Relaxed point defects in CuAlS2 (P-4m2)

Each is one defect in a periodic cell, named by the atoms that it adds and removes. Nearby atoms may have rearranged, and its site needn't be the most stable one. Unless it was free, the lattice is the bulk crystal's, which may come from another functional.

Be in place of one Al atom (Al11BeCu12S24, charge +1), relaxed in r2SCAN+rVV10:
48
Lattice="-3.7 -7.3999 -5.3032 3.7 -7.3999 5.3032 -7.3999 3.7 5.3032" pbc="T T T"
Al -5.481 -5.549 -2.662
Al -1.866 -9.187 -2.641
Be -1.856 -5.545 -2.648
S -1.845 -11.082 -1.351
S -1.858 -7.294 -1.42
S -1.851 -3.797 -1.413
S -5.543 -7.406 -1.334
S -5.541 -3.697 -1.329
Cu 0 -14.749 0.041
Cu -0.008 -11.153 0.036
Cu -3.692 -11.103 -0.002
Cu -7.399 -7.392 -0.003
Cu -3.651 -7.388 -0.036
Cu -0.068 -7.405 -0.034
Cu -3.645 -3.686 -0.033
Cu -0.051 -3.695 -0.032
Cu -7.393 -3.638 0.033
S 0.009 -9.253 1.319
S -3.692 -9.239 1.325
S -0.005 -5.55 1.328
S -7.411 -5.535 1.329
S -3.707 -5.544 1.329
S -3.739 -1.854 1.344
S -0.023 -1.849 1.324
S 0.104 -12.948 1.41
S -7.513 -1.848 1.423
Al -1.84 -9.252 2.649
Al -5.541 -9.245 2.65
Al -5.557 -5.543 2.65
Al -1.875 -1.853 2.647
Al -5.622 -1.849 2.642
Al 1.86 -9.308 2.667
Al -1.858 -5.557 2.651
Al 1.85 -5.552 2.653
S -5.546 -11.091 3.974
S -5.553 -7.396 3.966
S -1.849 -7.406 3.974
S 1.864 -7.418 3.96
S -5.566 -3.699 3.977
S -1.851 -3.705 3.967
S -5.554 0.006 3.973
Cu -3.703 -7.459 5.343
Cu 0.014 -7.403 5.306
Cu -3.714 -3.718 5.307
S -3.681 -5.567 6.642
S 0.037 -5.549 6.646
S -3.696 -1.854 6.632
Al -1.823 -5.544 7.957

Be in place of one Al atom (Al23BeCu24S48, charge -1), relaxed in r2SCAN+rVV10:
96
Lattice="0 7.3999 10.6064 7.3999 -11.0999 0 7.3999 11.0999 0" pbc="T T T"
Cu 7.403 -11.051 0.035
Cu 7.403 -7.439 0.038
Cu 3.696 -3.696 0.003
Cu 7.398 -3.703 0.005
Cu 11.097 -3.703 0.005
Cu 3.694 0.049 0.036
Cu 7.39 0.007 0.004
Cu 11.106 0.008 0.004
Cu 3.698 3.659 0.039
Cu 7.395 3.693 0.007
Cu 11.106 3.693 0.006
Cu 7.397 7.404 0.003
S 7.398 -5.55 1.341
S 3.696 -1.845 1.336
S 7.399 -1.849 1.341
S 11.095 -1.848 1.34
S 3.696 5.55 1.34
S 7.398 5.552 1.34
S 11.094 5.552 1.34
S 7.396 9.256 1.336
S 7.499 -9.247 1.409
S 3.594 1.853 1.41
S 7.376 1.851 1.355
S 11.118 1.851 1.355
Al 9.246 1.85 2.646
Al 5.468 1.85 2.632
Al 13.024 1.85 2.632
Al 5.552 -5.555 2.654
Al 9.246 -5.631 2.676
Al 9.246 -1.868 2.659
Al 5.537 -1.841 2.652
Be 1.846 1.851 2.656
Al 5.539 5.544 2.655
Al 9.245 5.573 2.658
Al 5.554 9.259 2.653
Al 9.245 9.335 2.671
S 1.849 0.104 3.897
S 1.848 3.598 3.898
S 5.548 -3.697 3.965
S 9.247 -3.728 3.956
S 5.547 0.001 3.968
S 9.248 -0.005 3.964
S 12.951 0.001 3.968
S 5.547 3.699 3.967
S 9.248 3.707 3.961
S 12.95 3.701 3.966
S 5.547 7.402 3.965
S 9.248 7.434 3.955
Cu 7.403 -3.705 5.304
Cu 3.655 0.004 5.268
Cu 7.395 0 5.302
Cu 11.101 0 5.302
Cu 0.041 3.695 5.268
Cu 3.656 3.697 5.267
Cu 7.396 3.704 5.301
Cu 11.1 3.704 5.301
Cu 3.693 7.394 5.304
Cu 7.403 7.41 5.302
Cu 11.093 7.411 5.302
Cu 7.443 11.103 5.269
S 7.4 -5.564 6.635
S 7.399 -1.851 6.643
S 3.698 1.851 6.637
S 7.397 1.854 6.643
S 11.097 1.854 6.643
S 3.694 5.537 6.635
S 7.396 5.557 6.643
S 11.097 5.557 6.643
S 3.697 9.248 6.644
S 7.399 9.263 6.64
S 11.096 9.264 6.64
S 7.398 12.948 6.637
Al 9.247 12.948 7.946
Al 9.247 -1.85 7.968
Al 5.545 -1.847 7.958
Al 5.538 1.845 7.955
Al 9.246 1.841 7.962
Al 1.846 5.556 7.956
Al 5.538 5.555 7.956
Al 9.246 5.557 7.959
Al 12.954 5.555 7.956
Al 5.549 9.253 7.959
Al 9.247 9.256 7.954
Al 5.554 12.945 7.955
S 5.562 -0.002 9.276
S 9.249 -0.001 9.278
S 1.846 3.698 9.266
S 5.549 3.7 9.267
S 9.247 3.703 9.267
S 12.945 3.7 9.267
S 1.848 7.399 9.274
S 5.535 7.404 9.274
S 9.248 7.406 9.275
S 12.96 7.403 9.273
S 5.537 11.099 9.277
S 9.25 11.101 9.275

Be in place of one Al atom (Al23BeCu24S48, atomic moments summing to 0.9 μB), relaxed in r2SCAN+rVV10:
96
Lattice="0 7.3999 10.6064 7.3999 -11.0999 0 7.3999 11.0999 0" pbc="T T T"
Cu 7.402 -11.045 0.042
Cu 7.403 -7.445 0.045
Cu 3.697 -3.69 0.009
Cu 7.399 -3.709 0.012
Cu 11.098 -3.708 0.012
Cu 7.391 0.005 0.01
Cu 11.107 0.004 0.01
Cu 3.697 0.06 0.04
Cu 3.694 3.652 0.044
Cu 7.392 3.694 0.011
Cu 11.105 3.693 0.011
Cu 7.396 7.408 0.009
S 7.4 -5.557 1.341
S 7.399 -1.853 1.338
S 11.097 -1.852 1.338
S 3.698 -1.837 1.334
S 3.699 5.543 1.338
S 7.397 5.555 1.338
S 11.095 5.555 1.337
S 7.398 9.262 1.334
S 7.5 -9.247 1.413
S 3.594 1.854 1.414
S 7.377 1.851 1.352
S 11.118 1.85 1.353
Al 5.476 1.851 2.637
Al 9.247 1.85 2.649
Al 13.018 1.85 2.638
Al 5.55 -5.554 2.655
Al 9.249 -5.632 2.678
Al 9.246 -1.87 2.659
Al 5.541 -1.84 2.655
Be 1.846 1.852 2.659
Al 5.543 5.544 2.658
Al 9.246 5.574 2.658
Al 5.552 9.26 2.655
Al 9.248 9.337 2.673
S 1.849 0.106 3.9
S 1.849 3.596 3.901
S 5.548 -3.697 3.966
S 9.248 -3.731 3.958
S 5.545 0.002 3.971
S 9.247 -0.007 3.965
S 12.951 0.001 3.971
S 5.549 3.7 3.97
S 9.25 3.709 3.963
S 12.951 3.701 3.968
S 5.549 7.403 3.966
S 9.249 7.437 3.955
Cu 7.403 -3.707 5.307
Cu 3.651 0.004 5.276
Cu 7.394 0 5.304
Cu 11.099 0 5.304
Cu 0.043 3.695 5.273
Cu 3.655 3.695 5.273
Cu 7.398 3.704 5.306
Cu 11.101 3.704 5.304
Cu 3.693 7.391 5.306
Cu 7.405 7.41 5.305
Cu 11.092 7.41 5.306
Cu 7.445 11.104 5.274
S 7.401 -5.565 6.634
S 7.4 -1.852 6.639
S 3.698 1.851 6.638
S 7.398 1.853 6.642
S 11.098 1.853 6.641
S 3.695 5.536 6.634
S 7.398 5.559 6.642
S 11.098 5.558 6.641
S 3.698 9.247 6.637
S 7.4 9.264 6.637
S 11.096 9.265 6.638
S 7.398 12.949 6.638
Al 9.248 -1.851 7.961
Al 5.546 -1.846 7.956
Al 5.541 1.847 7.958
Al 9.247 1.843 7.96
Al 1.847 5.555 7.957
Al 5.54 5.554 7.957
Al 9.248 5.558 7.961
Al 12.953 5.554 7.956
Al 5.548 9.255 7.957
Al 9.246 9.257 7.957
Al 5.553 12.945 7.956
Al 9.247 12.948 7.952
S 5.562 -0.002 9.278
S 9.25 -0.003 9.277
S 1.847 3.7 9.27
S 5.551 3.701 9.271
S 9.248 3.701 9.27
S 12.945 3.7 9.27
S 1.849 7.402 9.275
S 5.538 7.405 9.273
S 9.248 7.407 9.278
S 12.959 7.404 9.273
S 5.536 11.099 9.279
S 9.249 11.101 9.279
